Relaxed surfaces of ErSP (Pnma)

Miller indices refer to the conventional cell with roughly a = 5.3 Å, b = 5.3 Å, c = 16.5 Å. A slab's termination, or an adsorbate's site, needn't be the most stable one. Unless it was free, the lattice is the bulk crystal's, which may come from another functional.

A (001) slab (8 Er, 8 P and 8 S atoms), relaxed in r2SCAN:
24
Lattice="5.2733 0 0 0 5.3029 0 0 0 29.815" pbc="T T F"
S 1.318 0.057 7.577
S 3.955 2.692 7.609
Er 3.955 0.045 8.354
Er 1.318 2.715 8.52
P 2.83 4.204 10.723
P 5.08 4.204 10.723
P 0.192 1.112 10.815
P 2.444 1.112 10.815
Er 3.955 2.582 13.057
Er 1.318 5.245 13.192
S 1.318 2.611 13.822
S 3.955 5.24 13.897
S 3.955 2.589 15.918
S 1.318 5.262 15.993
Er 1.318 2.593 16.623
Er 3.955 5.233 16.758
P 0.192 3.763 19
P 2.444 3.763 19
P 2.83 1.552 19.092
P 5.08 1.552 19.092
Er 1.318 0.063 21.295
Er 3.955 2.696 21.461
S 3.955 0.041 22.206
S 1.318 2.708 22.238

A (021) slab (32 Er, 32 P and 32 S atoms), relaxed in r2SCAN with the first 36 atoms held:
96
Lattice="5.3029 0 0 0 33.5323 0 0 0 25.3304" pbc="T T F"
S 2.699 13.543 10.883
S 0.071 30.236 10.871
Er 0.065 14.166 10.982
Er 2.729 31.065 11.003
P 1.547 8.25 11.181
P 3.756 24.928 11.167
P 3.756 8.102 11.546
P 1.547 24.955 11.56
Er 5.238 2.186 11.744
Er 2.574 18.819 11.723
S 2.604 2.808 11.844
S 5.232 19.648 11.855
S 5.256 4.953 12.185
S 2.581 21.645 12.173
Er 2.586 5.575 12.284
Er 5.225 22.475 12.305
P 4.199 16.338 12.469
P 1.104 33.191 12.483
P 4.199 33.044 12.848
P 1.104 16.365 12.862
Er 0.078 10.228 13.025
Er 2.716 27.128 13.046
S 0.047 27.75 13.145
S 2.722 11.058 13.157
S 0.071 13.055 13.475
S 2.699 29.895 13.487
Er 2.729 13.885 13.607
Er 0.065 30.517 13.586
P 3.756 7.748 13.771
P 1.547 24.601 13.785
P 3.756 24.454 14.15
P 1.547 7.775 14.163
Er 2.574 1.638 14.327
Er 5.238 18.537 14.348
S 2.604 19.16 14.447
S 5.232 2.467 14.459
P 4.073 0.411 7.839
S 2.647 11.857 7.805
P 1.255 17.12 7.825
S 5.273 28.61 7.8
Er 2.646 28.231 8.007
Er 0.003 11.13 8.062
S 5.278 13.919 8.187
S 2.612 30.909 8.153
Er 2.628 14.574 8.483
P 1.636 25.726 8.467
Er 5.287 31.372 8.49
P 3.866 8.613 8.67
P 1.69 8.64 8.936
P 3.635 25.188 8.914
S 5.285 3.281 9.133
S 2.661 19.949 9.12
Er 2.635 2.594 9.243
Er 5.3 19.37 9.234
S 2.593 5.309 9.529
S 5.292 22.114 9.484
Er 2.604 22.654 9.741
Er 5.21 6.161 9.756
P 4.171 0.057 9.938
P 1.109 16.751 9.911
P 4.2 16.699 10.238
P 1.082 0.022 10.254
Er 2.723 10.735 10.428
Er 0.118 27.341 10.4
S 0.053 11.427 10.607
S 2.746 28.291 10.57
S 5.25 21.276 14.723
S 2.557 4.412 14.761
Er 5.185 5.362 14.93
Er 2.58 21.968 14.903
P 1.103 16.004 15.093
P 4.22 32.682 15.076
P 4.194 15.953 15.419
P 1.132 32.647 15.392
Er 2.699 10.049 15.589
Er 0.092 26.542 15.575
S 0.011 10.589 15.846
S 2.709 27.394 15.801
Er 0.003 13.333 16.097
Er 2.668 30.109 16.088
S 2.642 12.754 16.21
S 0.018 29.422 16.198
P 1.668 7.515 16.417
P 3.613 24.063 16.395
P 1.437 24.09 16.661
Er 0.016 1.331 16.841
Er 2.675 18.129 16.847
P 3.667 6.977 16.864
S 0.025 18.784 17.144
S 2.69 1.794 17.178
Er 2.657 4.472 17.324
Er 5.299 21.573 17.269
S 0.03 4.093 17.53
P 4.048 15.583 17.505
S 2.656 20.846 17.525
P 1.23 32.292 17.491
